Relaxed surfaces of CsZr3F13 (P-3m1)

Miller indices refer to the conventional cell with roughly a = 7.8 Å, c = 10.1 Å. A slab's termination, or an adsorbate's site, needn't be the most stable one. Unless it was free, the lattice is the bulk crystal's, which may come from another functional.

A (0001) slab (4 Cs, 52 F and 12 Zr atoms), relaxed in r2SCAN:
68
Lattice="7.7871 0 0 -3.8935 6.7438 0 0 0 34.6581" pbc="T T F"
Cs 0 4.496 8.381
F 2.172 1.254 8.644
F 5.616 1.254 8.644
F 3.894 4.236 8.644
F 3.894 0.142 10.163
F 0 1.485 10.168
F 2.07 3.301 10.163
F 5.718 3.301 10.163
F -2.608 6.001 10.168
F 2.608 6.001 10.168
Zr 2.054 1.186 10.567
Zr 5.733 1.186 10.567
Zr 3.894 4.372 10.567
F 3.894 2.248 11.295
F -1.23 2.133 12.287
F 1.23 2.133 12.287
F -2.662 4.612 12.287
F 2.662 4.612 12.287
F -1.432 6.743 12.287
F 1.432 6.743 12.287
F 0 4.496 13.259
Zr 0 2.371 14.004
Zr -1.84 5.558 14.004
Zr 1.84 5.558 14.004
F 1.279 0.739 14.416
F 6.508 0.739 14.416
F -1.815 3.448 14.403
F 1.815 3.448 14.403
F 3.894 5.266 14.416
F 0 6.591 14.403
F 0 2.568 15.939
F -1.669 5.46 15.939
F 1.669 5.46 15.939
Cs 3.894 2.248 16.387
Cs 0 4.496 18.271
F 2.224 1.284 18.719
F 5.563 1.284 18.719
F 3.894 4.176 18.719
F 0 1.477 20.242
F -2.614 6.005 20.242
F 2.614 6.005 20.242
F 3.894 0.152 20.255
F 2.079 3.296 20.255
F 5.708 3.296 20.255
Zr 2.053 1.185 20.654
Zr 5.734 1.185 20.654
Zr 3.894 4.373 20.654
F 3.894 2.248 21.399
F 2.462 0.001 22.371
F 5.325 0.001 22.371
F 1.232 2.132 22.371
F 6.555 2.132 22.371
F 2.663 4.611 22.371
F 5.124 4.611 22.371
F 0 4.496 23.363
Zr 0 2.372 24.091
Zr -1.839 5.558 24.091
Zr 1.839 5.558 24.091
F 1.286 0.742 24.49
F 6.501 0.742 24.49
F -1.824 3.443 24.495
F 1.824 3.443 24.495
F 3.894 5.259 24.49
F 0 6.602 24.495
F 0 2.507 26.014
F -1.722 5.49 26.014
F 1.722 5.49 26.014
Cs 3.894 2.248 26.277

A (10-10) slab (4 Cs, 52 F and 12 Zr atoms), relaxed in r2SCAN:
68
Lattice="7.7871 0 0 0 10.0823 0 0 0 30.0185" pbc="T T F"
F 2.421 2.212 7.999
F 5.366 2.212 7.999
Cs 0 4.042 9.122
Zr 3.894 1.936 9.221
F 2.587 0.028 9.403
F 5.2 0.028 9.403
F 3.894 3.836 9.499
F 1.578 6.925 9.453
F 6.209 6.925 9.453
F 0 9.186 9.471
F 3.894 8.142 10.212
Zr 1.797 8.553 10.449
Zr 5.99 8.553 10.449
F 2.588 2.11 10.985
F 5.199 2.11 10.985
F 0 7.823 11.455
F 1.329 0.081 11.694
F 6.458 0.081 11.694
F 0 2.278 11.877
F 2.562 7.955 12.316
F 5.225 7.955 12.316
Zr 1.842 1.788 12.873
Zr 5.945 1.788 12.873
F 1.718 3.725 13.056
F 6.069 3.725 13.056
F 3.894 2.199 13.214
F 2.675 0.021 13.723
F 5.112 0.021 13.723
F 0 1.023 13.931
Zr 3.894 8.382 13.951
Cs 0 5.985 14.06
F 3.894 6.447 14.107
F 1.817 2.099 15.013
F 5.97 2.099 15.013
F 2.077 7.983 15.006
F 5.71 7.983 15.006
F 0 3.635 15.912
Cs 3.894 4.097 15.959
Zr 0 1.701 16.067
F 3.894 9.059 16.088
F 1.219 10.062 16.295
F 6.568 10.062 16.295
F 0 7.883 16.805
F 2.175 6.357 16.963
F 5.612 6.357 16.963
Zr 2.052 8.294 17.146
Zr 5.735 8.294 17.146
F 1.331 2.128 17.703
F 6.456 2.128 17.703
F 3.894 7.805 18.142
F 2.564 10.002 18.324
F 5.223 10.002 18.324
F 3.894 2.259 18.563
F 1.305 7.972 19.033
F 6.482 7.972 19.033
Zr 2.096 1.529 19.569
Zr 5.691 1.529 19.569
F 0 1.94 19.807
F 3.894 0.897 20.548
F 0 6.246 20.519
F 2.315 3.157 20.566
F 5.472 3.157 20.566
F 1.306 10.055 20.616
F 6.481 10.055 20.616
Zr 0 8.146 20.797
Cs 3.894 6.041 20.897
F 1.473 7.871 22.02
F 6.314 7.871 22.02

A (20-21) slab (8 Cs, 104 F and 24 Zr atoms), relaxed in r2SCAN:
136
Lattice="7.7871 0 0 3.8935 21.2624 0 0 0 31.1712" pbc="T T F"
F 5.541 17.14 7.63
F 10.033 17.14 7.63
F 2.426 1.332 8.209
F 5.361 1.332 8.209
F 3.894 19.187 8.514
F 6.476 20.066 8.762
F 9.099 20.066 8.762
F 7.787 17.955 8.891
Zr 5.685 18.224 9.172
Zr 9.889 18.224 9.172
Zr 3.894 0.622 9.255
Cs 7.787 2.592 9.721
F 3.894 17.169 9.836
F 3.894 2.297 10.2
F 6.442 16.952 10.712
F 9.132 16.952 10.712
F 1.58 5.324 10.91
F 6.207 5.324 10.91
F 5.214 19.277 10.931
F 10.361 19.277 10.931
F 2.589 0.162 10.974
F 5.198 0.162 10.974
F 2.477 10.88 11.318
F 5.31 10.88 11.318
F 7.787 7.451 11.695
Cs 3.894 14.425 11.722
F 7.787 0.013 11.896
F 2.581 8.356 11.94
F 5.206 8.356 11.94
F 7.787 14.896 11.875
F 3.894 6.242 12.035
Zr 1.792 6.512 12.4
Zr 5.995 6.512 12.4
Zr 3.894 10.135 12.424
Zr 7.787 16.788 12.365
Zr 5.74 20.439 12.613
Zr 9.834 20.439 12.613
F 6.57 18.472 12.779
F 9.004 18.472 12.779
Cs 7.787 11.882 12.973
F 7.787 5.492 13.096
F 7.787 20.684 13.075
F 5.958 16.044 13.235
F 9.617 16.044 13.235
F 3.894 11.891 13.264
F 3.894 19.349 13.338
F 1.759 0.922 13.486
F 6.029 0.922 13.486
F 2.564 5.314 13.931
F 5.224 5.314 13.931
F 6.451 7.614 14.111
F 9.123 7.614 14.111
F 2.587 9.77 14.14
F 5.2 9.77 14.14
F 6.096 13.856 14.505
F 9.478 13.856 14.505
F 7.787 16.671 14.616
F 5.723 19.961 14.721
F 9.852 19.961 14.721
F 3.894 15.313 14.899
Cs 7.787 2.745 15.029
F 7.787 9.592 15.036
F 3.894 3.28 15.129
F 5.108 17.542 15.18
F 10.466 17.542 15.18
Zr 5.947 15.601 15.348
Zr 9.627 15.601 15.348
Zr 3.894 5.155 15.618
Zr 3.894 19.253 15.553
Zr 1.84 8.806 15.823
Zr 5.947 8.806 15.823
F 2.679 6.865 15.991
F 5.108 6.865 15.991
F 3.894 21.127 16.042
Cs 3.894 0.4 16.142
F 7.787 14.816 16.135
F 3.894 9.095 16.272
F 2.065 4.446 16.45
F 5.723 4.446 16.45
F 7.787 7.737 16.555
F 6.096 10.551 16.666
F 9.478 10.551 16.666
F 5.2 14.637 17.031
F 10.375 14.637 17.031
F 6.451 16.793 17.06
F 9.123 16.793 17.06
F 5.224 19.094 17.24
F 10.351 19.094 17.24
F 2.135 2.223 17.685
F 5.652 2.223 17.685
F 3.894 5.058 17.834
F 1.829 8.363 17.936
F 5.958 8.363 17.936
F 3.894 12.517 17.908
F 7.787 3.723 18.096
F 7.787 18.915 18.075
Cs 7.787 12.525 18.198
F 1.217 5.935 18.392
F 6.57 5.935 18.392
Zr 2.047 3.969 18.559
Zr 5.74 3.969 18.559
Zr 3.894 14.272 18.748
Zr 7.787 7.62 18.806
Zr 5.995 17.896 18.771
Zr 9.579 17.896 18.771
F 3.894 18.165 19.136
F 5.206 16.051 19.232
F 10.369 16.051 19.232
F 3.894 3.132 19.276
F 7.787 9.511 19.296
Cs 3.894 9.982 19.449
F 7.787 16.956 19.477
F 2.477 13.528 19.853
F 5.31 13.528 19.853
F 1.305 2.983 20.198
F 6.482 2.983 20.198
F 2.573 5.131 20.241
F 5.214 5.131 20.241
F 6.207 19.083 20.261
F 9.367 19.083 20.261
F 6.442 7.456 20.459
F 9.132 7.456 20.459
F 7.787 0.848 20.972
F 3.894 7.238 21.336
Cs 3.894 0.553 21.45
Zr 7.787 2.523 21.917
Zr 2.102 6.183 22
Zr 5.685 6.183 22
F 7.787 6.452 22.28
F 1.311 4.341 22.409
F 6.476 4.341 22.409
F 3.894 5.221 22.657
F 1.467 1.812 22.963
F 6.32 1.812 22.963
F 2.246 7.267 23.541
F 5.541 7.267 23.541

A (10-11) slab (4 Cs, 52 F and 12 Zr atoms), relaxed in r2SCAN with the first 28 atoms held:
68
Lattice="7.7871 0 0 3.8935 12.1298 0 0 0 28.1814" pbc="T T F"
F 2.614 6.813 11.859
F 5.173 6.813 11.859
Zr 3.894 1.886 12.304
F 7.787 6.304 12.589
F 2.077 0.957 12.978
F 5.71 0.957 12.978
F 2.665 3.448 13.056
F 5.122 3.448 13.056
Zr 1.84 5.399 13.228
Zr 5.947 5.399 13.228
F 7.787 4.19 13.698
F 3.894 5.581 13.701
F 6.12 10.691 13.795
F 9.455 10.691 13.795
F 6.12 6.951 14.386
F 9.455 6.951 14.386
F 3.894 1.322 14.484
F 3.894 12.061 14.481
Zr 2.053 0.114 14.954
Zr 5.734 0.114 14.954
F 1.228 2.065 15.125
F 6.559 2.065 15.125
F 1.816 4.555 15.203
F 5.971 4.555 15.203
F 7.787 11.338 15.593
Zr 7.787 3.627 15.877
F 5.173 10.83 16.323
F 10.401 10.83 16.323
F 1.632 3.174 7.689
F 6.155 3.174 7.689
F 3.894 3.728 9.049
F 7.787 5.015 8.974
Zr 1.8 3.941 9.405
Zr 5.987 3.941 9.405
F 2.592 5.834 9.397
F 5.195 5.834 9.397
F 5.343 8.449 9.375
F 10.231 8.449 9.375
F 7.787 2.787 9.873
Zr 3.894 7.515 10.252
F 2.56 2.413 10.697
F 5.227 2.413 10.697
Cs 3.894 11.95 11.08
F 6.41 4.626 11.343
F 9.164 4.626 11.343
F 3.894 0.166 11.382
F 3.894 9.077 11.451
Cs 7.787 9.155 11.628
Cs 7.787 8.488 16.553
F 3.894 8.565 16.731
F 2.517 0.887 16.838
F 5.27 0.887 16.838
F 7.787 5.347 16.8
Cs 3.894 5.693 17.102
F 1.333 3.1 17.484
F 6.454 3.1 17.484
Zr 3.894 10.128 17.93
F 3.894 2.726 18.309
Zr 2.094 1.571 18.776
Zr 5.693 1.571 18.776
F 5.343 9.194 18.806
F 10.231 9.194 18.806
F 5.195 11.808 18.784
F 10.379 11.808 18.784
F 7.787 1.785 19.132
F 3.894 0.498 19.208
F 2.261 2.339 20.492
F 5.526 2.339 20.492

A (10-10) slab (8 Cs, 104 F and 24 Zr atoms), relaxed in r2SCAN:
136
Lattice="10.0823 0 0 0 15.5742 0 0 0 30.0185" pbc="T T F"
F 0.859 3.891 7.367
F 0.859 11.678 7.367
F 2.883 2.496 8.598
F 2.88 5.29 8.598
F 2.883 10.283 8.598
F 2.88 13.077 8.598
Zr 1.636 3.892 9.093
Zr 1.636 11.679 9.093
Cs 4.177 0 9.403
F 9.981 2.483 9.405
F 9.981 5.3 9.403
Cs 4.177 7.787 9.403
F 9.981 10.27 9.405
F 9.981 13.087 9.403
F 8.993 7.785 9.514
F 8.993 15.572 9.514
F 6.761 1.641 9.612
F 6.761 6.141 9.611
F 6.761 9.428 9.612
F 6.761 13.928 9.611
F 8.134 3.891 10.312
F 8.134 11.678 10.312
Zr 8.443 1.785 10.534
Zr 8.443 5.997 10.533
Zr 8.443 9.572 10.534
Zr 8.443 13.784 10.533
F 1.952 2.66 10.989
F 1.95 5.121 10.989
F 1.952 10.447 10.989
F 1.95 12.908 10.989
F 7.713 7.785 11.544
F 7.713 15.572 11.544
F 10.067 1.31 11.735
F 10.067 6.473 11.734
F 10.067 9.098 11.735
F 10.067 14.26 11.734
F 2.181 7.785 11.848
F 2.181 15.572 11.848
F 7.873 2.553 12.402
F 7.874 5.229 12.402
F 7.873 10.341 12.402
F 7.874 13.016 12.402
Zr 1.733 1.852 12.847
Zr 1.732 5.931 12.847
Zr 1.733 9.639 12.847
Zr 1.732 13.718 12.847
F 3.677 1.708 12.959
F 3.677 6.074 12.958
F 3.677 9.495 12.959
F 3.677 13.861 12.958
F 2.173 3.891 13.25
F 2.173 11.678 13.25
F 10.06 2.673 13.749
F 10.06 5.11 13.749
F 10.06 10.46 13.749
F 10.06 12.897 13.749
F 0.984 7.785 13.931
F 0.984 15.572 13.931
Zr 8.347 3.892 14.03
Zr 8.347 11.679 14.03
Cs 5.958 7.785 14.11
Cs 5.958 15.572 14.11
F 6.408 3.892 14.178
F 6.408 11.679 14.178
F 2.099 1.806 14.983
F 2.099 5.977 14.982
F 2.099 9.593 14.983
F 2.099 13.764 14.982
F 7.943 2.083 15.087
F 7.943 5.7 15.087
F 7.943 9.87 15.087
F 7.943 13.487 15.087
F 3.635 7.785 15.891
F 3.635 15.572 15.891
Cs 4.084 3.892 15.959
Zr 1.695 7.785 16.039
Cs 4.084 11.679 15.959
Zr 1.695 15.572 16.039
F 9.058 3.892 16.138
F 9.058 11.679 16.138
F 10.064 1.217 16.32
F 10.065 6.567 16.32
F 10.064 9.004 16.32
F 10.065 14.354 16.32
F 7.869 7.785 16.819
F 7.869 15.572 16.819
F 6.365 2.181 17.111
F 6.365 5.601 17.11
F 6.365 9.968 17.111
F 6.365 13.389 17.11
Zr 8.31 2.038 17.223
Zr 8.309 5.745 17.223
Zr 8.31 9.825 17.223
Zr 8.309 13.533 17.223
F 2.168 1.335 17.667
F 2.169 6.447 17.667
F 2.168 9.122 17.667
F 2.169 14.234 17.667
F 7.861 3.891 18.221
F 7.861 11.679 18.221
F 10.057 2.579 18.335
F 10.057 5.204 18.334
F 10.057 10.367 18.335
F 10.057 12.991 18.334
F 2.329 3.891 18.525
F 2.329 11.678 18.525
F 8.092 1.228 19.08
F 8.09 6.554 19.081
F 8.092 9.015 19.08
F 8.09 14.341 19.081
Zr 1.599 2.104 19.536
Zr 1.599 5.679 19.536
Zr 1.599 9.891 19.536
Zr 1.599 13.466 19.536
F 1.908 7.785 19.757
F 1.908 15.572 19.757
F 3.281 2.248 20.458
F 3.281 5.534 20.457
F 3.281 10.035 20.458
F 3.281 13.322 20.457
F 1.049 3.891 20.555
F 1.049 11.679 20.555
F 0.061 1.407 20.666
Cs 5.865 3.893 20.667
F 0.061 6.376 20.665
F 0.061 9.194 20.666
Cs 5.865 11.68 20.667
F 0.061 14.163 20.665
Zr 8.407 7.785 20.976
Zr 8.407 15.572 20.976
F 7.162 1.397 21.471
F 7.159 6.389 21.472
F 7.162 9.184 21.471
F 7.159 14.176 21.472
F 9.183 7.784 22.702
F 9.183 15.571 22.702
